Relaxed structures from a DFT study of a Si vacancy near the interface of SiO2 on Si0.75Ge0.25(001) strained to Si

They can include metastable forms and reference structures, such as a clean host or a free molecule. Learned potentials proposed many of the starting structures, and made any amorphous part.

A periodic cell (Ge20H6O69Si112), relaxed in r2SCAN:
207
Lattice="10.8886 0 0 0 10.8886 0 0.5327 0.1803 30.2467" pbc="T T T"
O 2.823 8.185 0.193
O 8.342 2.685 0.292
Si 1.674 7.084 0.646
Si 1.276 1.275 0.748
Si 4.415 4.121 0.672
Si 3.942 9.306 0.676
Si 7.257 1.548 0.806
Si 7.432 7.376 0.813
Si 9.138 9.095 0.783
Si 9.449 3.768 0.871
Si 2.848 5.421 1.926
Si 2.818 0.024 2.004
Si 8.324 5.521 1.995
Si 0.093 8.181 1.997
Si 5.565 8.198 2.027
Si 5.689 2.765 2.081
Si 8.295 10.831 2.148
Si 0.053 2.612 2.228
Si 4.212 1.4 3.339
Si 1.503 4.087 3.372
Si 7.002 4.157 3.425
Si 4.206 6.777 3.397
Si 9.698 6.796 3.418
Si 1.469 9.524 3.377
Si 6.86 9.532 3.473
Si 9.616 1.271 3.564
Si 2.891 2.769 4.729
Si 8.302 2.763 4.801
Ge 0.126 5.418 4.831
Si 2.788 8.15 4.782
Si 8.318 8.172 4.786
Ge 5.492 10.902 4.81
Ge 5.623 5.461 4.858
Ge 0.137 10.797 4.867
Ge 1.56 1.359 6.138
Ge 6.884 1.45 6.165
Si 9.665 4.033 6.228
Si 4.172 4.117 6.176
Si 4.173 9.468 6.169
Ge 7.116 6.797 6.334
Ge 1.342 6.881 6.338
Si 9.6 9.502 6.252
Si 8.262 0.065 7.516
Si 0.157 2.668 7.528
Si 2.862 10.852 7.538
Si 5.521 2.784 7.553
Si 2.829 5.474 7.564
Si 5.588 8.174 7.557
Si 8.55 5.374 7.814
Si 10.717 8.212 7.873
Si 4.182 1.384 8.855
Si 9.638 1.376 8.915
Si 1.475 4.059 8.856
Si 6.959 4.057 8.908
Si 4.203 6.835 8.915
Si 1.456 9.549 8.901
Si 6.97 9.551 8.863
Si 8.627 8.214 9.924
Ge 10.684 5.391 9.95
Si 8.262 2.699 10.303
Si 2.887 2.769 10.264
Ge 5.617 5.466 10.268
Si 2.81 8.191 10.252
Ge 5.524 10.893 10.26
Ge 11.034 10.927 10.313
Ge 1.333 6.75 11.473
Ge 7.165 6.894 11.487
Si 9.63 4.055 11.641
Si 4.16 9.541 11.649
Si 9.623 9.508 11.593
Ge 1.573 1.411 11.685
Ge 6.855 1.393 11.708
Si 4.231 4.106 11.656
Si 2.83 5.452 12.941
Si 10.929 8.106 12.945
Si 5.646 8.229 12.871
Si 11.054 2.754 13.008
Si 8.343 5.454 13.022
Si 8.22 10.817 12.957
Si 5.516 2.8 13.141
Si 2.876 10.9 13.112
Si 9.615 1.304 14.194
Si 4.279 6.891 14.228
Si 1.425 9.422 14.263
Si 1.557 4.086 14.366
Si 6.977 4.16 14.44
Si 9.645 6.808 14.449
Si 6.885 9.512 14.389
Si 4.181 1.422 14.539
Si 10.897 10.753 15.534
Si 8.371 2.669 15.639
Si 2.841 8.154 15.617
Ge 11.088 5.428 15.776
Ge 5.744 5.751 15.765
Si 8.265 8.207 15.773
Si 3.019 2.982 15.912
Ge 5.585 10.912 15.866
O 1.062 0.871 16.288
Si 10.072 3.626 16.929
Si 4.208 4.614 17.037
Si 3.961 9.601 17.05
Si 9.41 9.761 17.045
Si 7.302 1.179 17.101
Si 1.824 6.587 17.062
Si 0.795 2.01 17.413
O 2.3 2.636 17.404
Ge 6.923 7.178 17.465
O 3.028 5.615 17.61
O 8.378 10.927 17.597
H 3.01 10.523 17.73
O 5.038 4.011 18.302
H 9.634 3.995 18.287
O 6.808 2.03 18.405
O 1.111 7.253 18.368
O 9.997 8.995 18.375
Si 5.336 8.571 18.591
O 11.192 1.247 18.753
Si 6.329 3.426 19.071
O 7.563 4.486 19.128
O 9.595 6.448 19.15
Si 10.643 7.7 19.119
Si 8.017 6.042 19.357
O 5.931 9.871 19.427
O 4.764 7.545 19.75
Si 10.92 1.268 20.343
O 5.845 3.134 20.569
O 11.065 8.162 20.611
O 9.333 1.213 20.723
O 0.675 2.634 20.888
Si 5.639 10.435 20.925
O 4.646 0.817 20.98
O 7.764 6.339 20.951
O 0.7 10.803 20.95
O 3.262 3.007 21.217
Si 4.718 2.372 21.434
Si 4.578 7.691 21.36
O 7.037 10.926 21.546
O 1.593 4.996 21.645
Si 10.933 9.454 21.575
O 3.058 7.284 21.726
Si 8.595 0.264 21.825
Si 1.788 3.374 21.786
O 4.936 9.227 21.757
O 9.346 9.718 21.806
O 5.549 6.71 22.193
Si 7.041 6.131 22.396
Si 2.341 6.099 22.564
O 6.994 4.571 22.853
O 5.216 2.551 22.967
O 0.766 9.177 22.984
O 8.746 0.929 23.283
O 1.54 2.833 23.285
O 3.481 5.268 23.359
O 7.75 6.967 23.593
O 1.355 6.729 23.671
Si 6.211 3.513 23.813
H 1.99 3.239 24.034
Si 0.673 8.102 24.183
O 10.036 7.779 24.527
O 7.216 2.565 24.648
Si 8.092 1.206 24.727
O 5.349 4.362 24.892
Si 3.929 5.121 24.896
Si 8.596 7.233 24.949
O 7.177 10.814 25.167
O 1.389 8.69 25.489
O 2.758 4.202 25.555
O 4.052 6.571 25.584
O 9.318 1.452 25.752
O 8.742 5.834 25.772
O 7.94 8.374 25.906
O 5.425 8.84 25.981
Si 6.873 9.567 26.17
H 2.848 10.637 26.176
O 0.762 2.688 26.404
Si 4.535 7.665 26.679
Si 2.144 9.459 26.694
Si 10.153 2.241 26.882
Si 2.038 3.569 26.859
O 9.362 3.622 27.23
Si 8.977 5.203 27.247
O 3.23 8.395 27.307
O 3.12 2.627 27.598
O 5.298 4.155 27.681
O 6.923 10.195 27.671
O 1.624 4.786 27.828
O 5.394 6.841 27.79
O 1.07 9.948 27.808
O 5.363 1.45 28.033
O 10.187 6.036 27.967
O 10.335 1.188 28.109
O 7.606 5.377 28.079
Si 4.565 2.831 28.288
Si 6.023 5.455 28.357
Si 6.16 0.231 28.761
Si 0.587 5.524 28.82
Si 11.006 10.775 28.824
O 9.901 9.758 29.451
O 1.407 6.705 29.56
H 7.659 7.34 29.626
O 5.126 10.178 29.583
O 7.234 0.929 29.739
O 4.399 3.149 29.871
O 10.919 4.44 29.875
H 2.354 2.405 30.023
O 5.769 5.375 29.965
O 0.944 0.366 30.125

A periodic cell (Ge20H6O69Si112, charge +1, net moment 1 μB), relaxed in r2SCAN:
207
Lattice="10.8886 0 0 0 10.8886 0 0.5327 0.1803 30.2467" pbc="T T T"
O 2.826 8.167 0.18
O 8.339 2.676 0.269
Si 4.405 4.095 0.628
Si 1.66 7.076 0.603
Si 3.937 9.301 0.646
Si 1.272 1.262 0.737
Si 9.145 9.082 0.747
Si 7.257 1.534 0.772
Si 7.453 7.348 0.762
Si 9.458 3.729 0.872
Si 2.807 5.389 1.854
Si 2.811 0.013 1.993
Si 5.678 2.743 2.048
Si 8.327 5.493 1.967
Si 0.095 8.18 1.973
Si 5.59 8.187 1.965
Si 8.303 10.818 2.119
Si 10.923 2.534 2.259
Si 4.211 1.384 3.321
Si 1.509 4.042 3.326
Si 4.197 6.743 3.254
Si 7.006 4.113 3.384
Si 9.693 6.787 3.374
Si 1.451 9.526 3.368
Si 6.871 9.533 3.434
Si 9.617 1.166 3.615
Si 2.857 2.724 4.724
Ge 5.524 5.414 4.714
Si 2.876 8.177 4.669
Si 8.317 2.725 4.787
Ge 0.126 5.406 4.775
Si 8.311 8.149 4.755
Ge 5.513 10.902 4.788
Ge 0.103 10.645 5
Si 4.186 4.068 6.123
Ge 1.57 6.791 6.112
Ge 6.899 6.811 6.117
Si 4.158 9.51 6.145
Ge 1.495 1.36 6.159
Ge 6.938 1.387 6.17
Si 9.65 4.053 6.176
Si 9.631 9.196 6.431
Si 11.013 2.731 7.547
Si 8.32 5.486 7.482
Si 5.548 8.204 7.516
Si 2.87 10.899 7.534
Si 5.578 2.792 7.561
Si 2.884 5.459 7.58
Si 8.312 10.849 7.572
Si 9.685 7.092 8.536
Si 4.191 1.438 8.863
Si 9.645 1.377 8.906
Si 1.494 4.098 8.876
Si 6.991 4.13 8.886
Si 4.23 6.853 8.916
Si 1.544 9.538 8.877
Si 6.879 9.575 8.901
Ge 10.993 5.614 10.081
Si 8.329 8.221 10.141
Ge 5.519 0.087 10.271
Si 2.877 2.785 10.263
Si 8.325 2.785 10.272
Ge 5.604 5.463 10.281
Si 2.881 8.232 10.274
Ge 11.015 10.863 10.261
Si 9.682 4.192 11.588
Ge 1.512 6.837 11.632
Ge 7.024 6.871 11.646
Si 9.607 9.503 11.614
Ge 1.548 1.398 11.655
Ge 6.911 1.466 11.69
Si 4.231 4.104 11.675
Si 4.186 9.619 11.677
Si 11.053 2.812 12.961
Si 2.917 5.475 13.032
Si 10.946 8.144 12.985
Si 5.6 8.284 12.961
Si 8.245 10.867 12.963
Si 5.547 2.822 13.149
Si 8.362 5.479 13.057
Si 2.868 10.943 13.124
Si 9.628 1.37 14.189
Si 4.29 6.932 14.327
Si 1.427 9.473 14.293
Si 1.573 4.095 14.373
Si 6.907 9.568 14.413
Si 4.198 1.454 14.548
Si 6.997 4.181 14.469
Si 9.663 6.839 14.478
Si 10.903 10.818 15.54
Si 8.389 2.696 15.668
Si 2.825 8.2 15.667
Ge 11.107 5.443 15.785
Ge 5.784 5.781 15.807
Si 8.282 8.246 15.792
Si 3.03 3.006 15.927
Ge 5.592 10.948 15.888
O 1.078 0.933 16.28
Si 10.087 3.659 16.957
Si 7.313 1.204 17.124
Si 4.225 4.637 17.053
Si 1.832 6.61 17.087
Si 3.968 9.643 17.079
Si 9.431 9.8 17.06
Si 0.813 2.043 17.435
O 2.32 2.667 17.424
Ge 6.945 7.211 17.49
O 3.049 5.647 17.612
O 8.383 10.947 17.616
H 3.031 10.577 17.762
O 5.042 4.022 18.316
H 9.645 4.044 18.308
O 6.823 2.056 18.422
O 1.117 7.249 18.398
O 10.032 9.019 18.372
Si 5.343 8.594 18.606
O 11.198 1.244 18.747
Si 6.335 3.448 19.092
O 7.564 4.514 19.136
Si 10.652 7.722 19.138
O 9.598 6.477 19.163
Si 8.026 6.065 19.38
O 5.943 9.889 19.436
O 4.771 7.56 19.752
Si 10.924 1.282 20.342
O 5.848 3.15 20.585
O 11.071 8.187 20.626
O 9.336 1.226 20.715
O 0.675 2.659 20.857
Si 5.644 10.449 20.936
O 4.648 0.829 20.982
O 7.772 6.353 20.97
O 0.708 10.826 20.962
O 3.262 3.017 21.212
Si 4.715 2.382 21.441
Si 4.581 7.701 21.365
O 1.596 5.013 21.618
Si 10.942 9.48 21.592
O 7.041 10.941 21.552
O 3.059 7.299 21.724
Si 8.599 0.284 21.826
Si 1.785 3.392 21.767
O 4.946 9.235 21.762
O 9.355 9.741 21.82
O 5.545 6.708 22.191
Si 7.035 6.131 22.408
Si 2.339 6.108 22.549
O 6.994 4.57 22.859
O 5.209 2.554 22.976
O 0.777 9.197 22.997
O 8.744 0.962 23.278
O 1.517 2.851 23.263
O 3.471 5.267 23.348
O 7.729 6.966 23.612
O 1.349 6.731 23.655
Si 6.207 3.516 23.819
H 1.974 3.244 24.014
Si 0.671 8.1 24.176
O 10.03 7.78 24.504
Si 8.082 1.207 24.723
O 7.203 2.566 24.665
O 5.343 4.373 24.891
Si 3.917 5.122 24.883
Si 8.6 7.231 24.95
O 7.175 10.804 25.15
O 2.751 4.198 25.547
O 1.379 8.662 25.499
O 4.03 6.572 25.574
O 9.304 1.43 25.759
O 8.763 5.833 25.774
O 7.952 8.368 25.916
O 5.431 8.826 25.951
Si 6.875 9.556 26.149
H 2.842 10.631 26.128
O 0.751 2.675 26.378
Si 4.531 7.665 26.657
Si 2.15 9.458 26.671
Si 2.026 3.552 26.838
Si 10.148 2.229 26.869
O 9.356 3.605 27.23
Si 8.965 5.183 27.242
O 3.243 8.411 27.299
O 3.101 2.6 27.581
O 5.261 4.154 27.658
O 6.913 10.176 27.657
O 1.607 4.758 27.822
O 5.387 6.84 27.775
O 1.088 9.957 27.795
O 5.374 1.449 27.995
O 10.157 5.998 28.01
O 10.342 1.192 28.111
O 7.582 5.349 28.056
Si 4.552 2.815 28.252
Si 6.002 5.445 28.325
Si 6.152 0.225 28.729
Si 0.58 5.494 28.82
Si 11.017 10.773 28.803
O 9.911 9.75 29.426
O 1.388 6.709 29.525
H 7.683 7.304 29.578
O 5.098 10.198 29.562
O 7.231 0.905 29.721
O 4.399 3.112 29.844
O 10.973 4.415 29.92
O 5.753 5.36 29.939
H 2.328 2.43 30.039
O 0.951 0.349 30.116

A periodic cell (Ge20H6O69Si112, charge +2), relaxed in r2SCAN:
207
Lattice="10.8886 0 0 0 10.8886 0 0.5327 0.1803 30.2467" pbc="T T T"
O 2.83 8.171 0.179
O 8.341 2.682 0.266
Si 4.409 4.096 0.614
Si 1.662 7.08 0.588
Si 3.94 9.306 0.634
Si 1.273 1.263 0.72
Si 9.143 9.085 0.733
Si 7.258 1.54 0.758
Si 7.451 7.351 0.751
Si 9.461 3.737 0.858
Si 2.814 5.394 1.846
Si 2.814 0.019 1.981
Si 5.681 2.748 2.041
Si 8.327 5.498 1.957
Si 0.095 8.185 1.96
Si 5.592 8.19 1.957
Si 8.303 10.823 2.108
Si 0.042 2.543 2.243
Si 4.201 6.747 3.247
Si 4.213 1.389 3.309
Si 1.516 4.045 3.311
Si 7.007 4.121 3.374
Si 9.695 6.793 3.361
Si 1.455 9.529 3.35
Si 6.868 9.542 3.422
Si 9.615 1.183 3.594
Si 2.866 2.732 4.715
Ge 5.533 5.422 4.711
Si 2.869 8.175 4.66
Si 8.312 8.156 4.739
Si 8.316 2.733 4.778
Ge 0.128 5.404 4.758
Ge 5.509 10.906 4.783
Ge 0.111 10.666 4.97
Ge 1.489 1.378 6.146
Si 4.191 4.076 6.116
Ge 1.565 6.786 6.101
Ge 6.91 6.823 6.116
Si 4.16 9.5 6.135
Ge 6.933 1.397 6.159
Si 9.654 4.06 6.167
Si 9.623 9.246 6.39
Si 11.015 2.74 7.545
Si 8.345 5.506 7.475
Si 5.552 8.209 7.514
Si 2.877 10.913 7.506
Si 5.586 2.805 7.554
Si 2.88 5.457 7.573
Si 8.304 10.86 7.564
Si 9.715 7.089 8.575
Si 4.202 1.449 8.869
Si 9.633 1.397 8.895
Si 1.494 4.101 8.877
Si 7.002 4.147 8.882
Si 4.236 6.847 8.903
Si 6.883 9.576 8.898
Si 1.651 9.676 9.047
Ge 10.992 5.595 10.103
Si 8.33 8.226 10.144
Ge 5.523 0.084 10.271
Si 2.878 2.789 10.261
Si 8.317 2.792 10.274
Ge 5.607 5.465 10.28
Si 2.889 8.179 10.305
Ge 10.958 10.884 10.295
Si 9.674 4.183 11.603
Ge 7.029 6.867 11.648
Si 9.588 9.491 11.645
Ge 1.568 1.406 11.671
Ge 6.908 1.468 11.694
Si 4.237 4.105 11.677
Ge 1.496 6.816 11.664
Si 4.189 9.626 11.686
Si 11.039 2.8 12.972
Si 2.919 5.463 13.045
Si 10.94 8.137 13.005
Si 5.597 8.27 12.964
Si 8.229 10.867 12.977
Si 8.358 5.476 13.068
Si 2.863 10.93 13.137
Si 5.545 2.82 13.153
Si 9.618 1.36 14.203
Si 4.288 6.924 14.335
Si 1.422 9.466 14.307
Si 1.576 4.08 14.38
Si 6.896 9.564 14.423
Si 6.993 4.178 14.478
Si 9.656 6.832 14.493
Si 4.2 1.451 14.553
Si 10.899 10.812 15.552
Si 8.386 2.694 15.678
Si 2.825 8.193 15.673
Ge 11.103 5.428 15.788
Ge 5.784 5.78 15.816
Si 8.273 8.242 15.8
Si 3.028 2.996 15.935
Ge 5.582 10.94 15.898
O 1.076 0.938 16.271
Si 10.086 3.649 16.97
Si 7.307 1.201 17.132
Si 4.224 4.632 17.063
Si 1.829 6.604 17.091
Si 3.959 9.639 17.089
Si 9.427 9.796 17.072
Si 0.813 2.033 17.445
O 2.322 2.658 17.429
Ge 6.941 7.208 17.503
O 3.044 5.64 17.611
O 8.376 10.943 17.616
H 3.012 10.573 17.757
O 5.042 4.02 18.32
H 9.642 4.046 18.315
O 6.815 2.053 18.423
O 1.107 7.247 18.391
O 10.022 9.01 18.376
Si 5.336 8.592 18.618
O 11.195 1.222 18.744
Si 6.332 3.444 19.103
O 7.562 4.51 19.132
Si 10.648 7.716 19.147
O 9.596 6.469 19.16
Si 8.027 6.056 19.391
O 5.936 9.89 19.436
O 4.762 7.554 19.753
Si 10.928 1.272 20.345
O 5.849 3.146 20.593
O 11.071 8.182 20.628
O 9.34 1.218 20.715
O 0.685 2.654 20.837
Si 5.644 10.446 20.944
O 4.651 0.826 20.989
O 7.771 6.349 20.974
O 0.716 10.818 20.962
O 3.265 3.016 21.213
Si 4.575 7.695 21.371
Si 4.715 2.378 21.452
O 7.048 10.93 21.548
O 1.593 5.008 21.615
Si 10.949 9.475 21.6
O 3.053 7.294 21.724
Si 8.603 0.279 21.83
Si 1.784 3.387 21.763
O 4.946 9.228 21.762
O 9.363 9.738 21.828
O 5.541 6.698 22.185
Si 7.031 6.126 22.413
Si 2.336 6.101 22.55
O 6.996 4.565 22.859
O 5.211 2.551 22.984
O 0.789 9.188 23.001
O 8.743 0.966 23.277
O 1.507 2.841 23.254
O 3.473 5.261 23.343
O 7.719 6.968 23.613
O 1.348 6.72 23.66
Si 6.21 3.515 23.825
H 1.964 3.228 24.008
Si 0.671 8.091 24.178
O 10.026 7.776 24.493
Si 8.083 1.208 24.723
O 7.206 2.567 24.673
O 5.347 4.378 24.893
Si 3.919 5.121 24.879
Si 8.599 7.23 24.946
O 7.176 10.803 25.146
O 2.756 4.192 25.542
O 1.37 8.648 25.507
O 4.027 6.571 25.573
O 9.305 1.425 25.762
O 8.762 5.83 25.769
O 7.956 8.366 25.917
O 5.433 8.825 25.945
Si 6.877 9.553 26.142
H 2.832 10.629 26.113
O 0.75 2.677 26.373
Si 4.531 7.666 26.65
Si 2.15 9.456 26.665
Si 2.027 3.552 26.829
Si 10.149 2.231 26.865
O 9.358 3.606 27.23
Si 8.965 5.183 27.235
O 3.247 8.416 27.298
O 3.097 2.601 27.583
O 5.26 4.155 27.656
O 6.915 10.174 27.653
O 1.61 4.762 27.814
O 5.386 6.843 27.773
O 1.095 9.959 27.798
O 5.375 1.451 27.989
O 10.155 6.002 28.007
O 10.348 1.2 28.114
O 7.584 5.352 28.056
Si 4.551 2.816 28.243
Si 6.003 5.449 28.316
Si 6.155 0.228 28.715
Si 0.582 5.498 28.806
Si 11.018 10.775 28.794
O 9.907 9.754 29.418
O 1.39 6.712 29.518
H 7.678 7.304 29.569
O 5.103 10.204 29.559
O 7.232 0.908 29.715
O 4.401 3.109 29.841
O 10.98 4.423 29.916
O 5.756 5.364 29.935
H 2.325 2.428 30.018
O 0.943 0.343 30.123

A periodic cell (Ge20H6O69Si112, net moment 2 μB), relaxed in r2SCAN:
207
Lattice="10.8886 0 0 0 10.8886 0 0.5327 0.1803 30.2467" pbc="T T T"
O 2.824 8.195 0.161
O 8.335 2.704 0.259
Si 4.414 4.114 0.641
Si 1.668 7.099 0.607
Si 3.946 9.317 0.636
Si 1.29 1.283 0.719
Si 7.257 1.561 0.775
Si 9.449 3.774 0.848
Si 7.465 7.377 0.767
Si 9.155 9.104 0.757
Si 2.826 5.413 1.857
Si 5.592 8.202 1.95
Si 2.835 0.04 1.977
Si 8.33 5.521 1.977
Si 0.107 8.202 1.977
Si 5.69 2.769 2.061
Si 8.301 10.846 2.11
Si 0.052 2.599 2.194
Si 4.222 1.403 3.332
Si 1.509 4.069 3.325
Si 4.218 6.775 3.269
Si 7.007 4.147 3.407
Si 9.71 6.803 3.383
Si 6.86 9.547 3.419
Si 1.482 9.555 3.352
Si 9.618 1.27 3.54
Si 2.882 2.759 4.719
Si 2.883 8.174 4.66
Si 8.307 8.182 4.722
Si 8.316 2.758 4.797
Ge 0.151 5.412 4.769
Ge 5.55 5.445 4.759
Ge 5.517 10.911 4.797
Ge 0.135 10.806 4.863
Ge 1.531 6.848 6.139
Si 4.166 9.501 6.149
Ge 1.526 1.396 6.161
Ge 6.935 1.405 6.19
Si 4.196 4.08 6.163
Si 9.664 4.078 6.192
Ge 6.977 6.831 6.172
Si 9.621 9.448 6.217
Si 2.866 5.457 7.539
Si 5.56 8.185 7.533
Si 2.844 10.867 7.539
Si 11.01 2.735 7.558
Si 5.559 2.769 7.556
Si 8.355 5.457 7.569
Si 10.986 8.106 7.577
Si 8.308 10.874 7.553
Si 4.179 1.394 8.855
Si 9.641 1.373 8.921
Si 6.971 4.103 8.892
Si 1.422 4.168 8.877
Si 4.206 6.833 8.912
Si 7.005 9.45 8.892
Si 1.466 9.497 8.877
Ge 10.784 5.627 10.151
Si 8.445 8.011 10.196
Si 2.838 2.784 10.267
Si 8.299 2.756 10.289
Ge 5.581 5.442 10.285
Si 2.843 8.201 10.272
Ge 5.552 10.891 10.262
Ge 10.998 10.854 10.287
Ge 1.458 6.793 11.627
Si 9.605 9.447 11.626
Ge 1.525 1.38 11.665
Ge 6.893 1.417 11.692
Si 4.211 4.08 11.679
Si 9.646 4.124 11.658
Ge 7.002 6.829 11.681
Si 4.167 9.568 11.667
Si 11.037 2.755 13.011
Si 2.885 5.439 13.04
Si 10.947 8.118 13.018
Si 5.564 8.246 12.983
Si 8.225 10.82 12.968
Si 8.322 5.425 13.107
Si 2.859 10.916 13.122
Si 5.525 2.786 13.152
Si 9.608 1.309 14.219
Si 4.258 6.893 14.347
Si 1.426 9.447 14.315
Si 1.549 4.066 14.395
Si 6.884 9.531 14.421
Si 6.963 4.133 14.504
Si 9.644 6.805 14.492
Si 4.178 1.424 14.552
Si 10.893 10.772 15.569
Si 8.37 2.652 15.689
Si 2.808 8.168 15.695
Ge 11.087 5.418 15.811
Ge 5.756 5.748 15.831
Si 8.268 8.219 15.803
Si 3.018 2.981 15.939
Ge 5.578 10.923 15.897
O 1.064 0.898 16.302
Si 10.068 3.625 16.972
Si 7.298 1.169 17.146
Si 4.202 4.609 17.077
Si 1.812 6.581 17.115
Si 3.959 9.618 17.093
Si 9.415 9.765 17.084
Si 0.801 2.018 17.444
O 2.309 2.638 17.44
Ge 6.93 7.186 17.496
O 3.023 5.612 17.648
O 8.365 10.911 17.646
H 3.027 10.548 17.789
O 5.016 3.986 18.342
H 9.632 3.993 18.331
O 6.804 2.021 18.447
O 1.103 7.225 18.431
O 10.002 8.984 18.405
Si 5.339 8.575 18.614
O 11.197 1.228 18.768
Si 6.317 3.418 19.105
O 7.544 4.487 19.148
O 9.585 6.436 19.18
Si 10.632 7.688 19.16
Si 8.006 6.041 19.378
O 5.938 9.867 19.458
O 4.758 7.544 19.763
Si 10.916 1.254 20.356
O 5.842 3.129 20.606
O 9.326 1.195 20.721
O 11.041 8.152 20.655
O 0.666 2.622 20.9
O 4.645 0.808 21.011
O 7.749 6.341 20.968
Si 5.637 10.426 20.956
O 0.698 10.793 20.971
O 3.255 2.99 21.238
Si 4.565 7.684 21.372
Si 4.713 2.362 21.464
O 1.587 4.985 21.633
Si 10.93 9.452 21.61
O 7.034 10.913 21.58
O 3.041 7.282 21.727
Si 8.592 0.268 21.843
Si 1.779 3.366 21.794
O 4.931 9.215 21.78
O 9.348 9.725 21.859
O 5.525 6.689 22.199
Si 7.021 6.124 22.408
Si 2.33 6.088 22.556
O 6.993 4.564 22.866
O 5.21 2.544 22.997
O 0.783 9.175 23.009
O 8.744 0.975 23.28
O 1.521 2.841 23.298
O 3.473 5.259 23.349
O 7.713 6.976 23.601
O 1.34 6.706 23.665
Si 6.208 3.514 23.831
H 1.976 3.25 24.042
Si 0.665 8.078 24.186
O 10.02 7.763 24.497
Si 8.094 1.217 24.732
O 7.21 2.573 24.679
O 5.345 4.378 24.896
Si 3.923 5.132 24.887
Si 8.585 7.229 24.942
O 7.19 10.81 25.151
O 1.369 8.633 25.511
O 2.753 4.218 25.551
O 4.046 6.588 25.562
O 9.324 1.446 25.756
O 8.731 5.824 25.752
O 7.952 8.372 25.91
O 5.436 8.844 25.959
H 2.832 10.614 26.099
Si 6.884 9.567 26.156
O 0.761 2.701 26.394
Si 4.541 7.674 26.659
Si 2.145 9.45 26.669
Si 10.158 2.246 26.878
Si 2.039 3.577 26.852
O 9.357 3.62 27.222
Si 8.973 5.2 27.228
O 3.246 8.412 27.296
O 3.122 2.627 27.579
O 5.292 4.165 27.657
O 6.933 10.195 27.656
O 1.635 4.792 27.828
O 5.4 6.846 27.768
O 1.085 9.967 27.78
O 10.187 6.038 27.932
O 5.379 1.458 27.978
O 10.35 1.203 28.11
O 7.605 5.377 28.063
Si 4.574 2.831 28.256
Si 6.022 5.459 28.336
Si 6.16 0.243 28.727
Si 0.583 5.54 28.797
Si 11.025 10.782 28.806
O 9.918 9.764 29.426
O 1.383 6.745 29.521
O 5.107 10.203 29.54
H 7.713 7.328 29.578
O 7.226 0.941 29.713
O 4.426 3.126 29.844
O 10.919 4.464 29.86
O 5.768 5.375 29.942
H 2.347 2.423 29.991
O 0.976 0.355 30.103
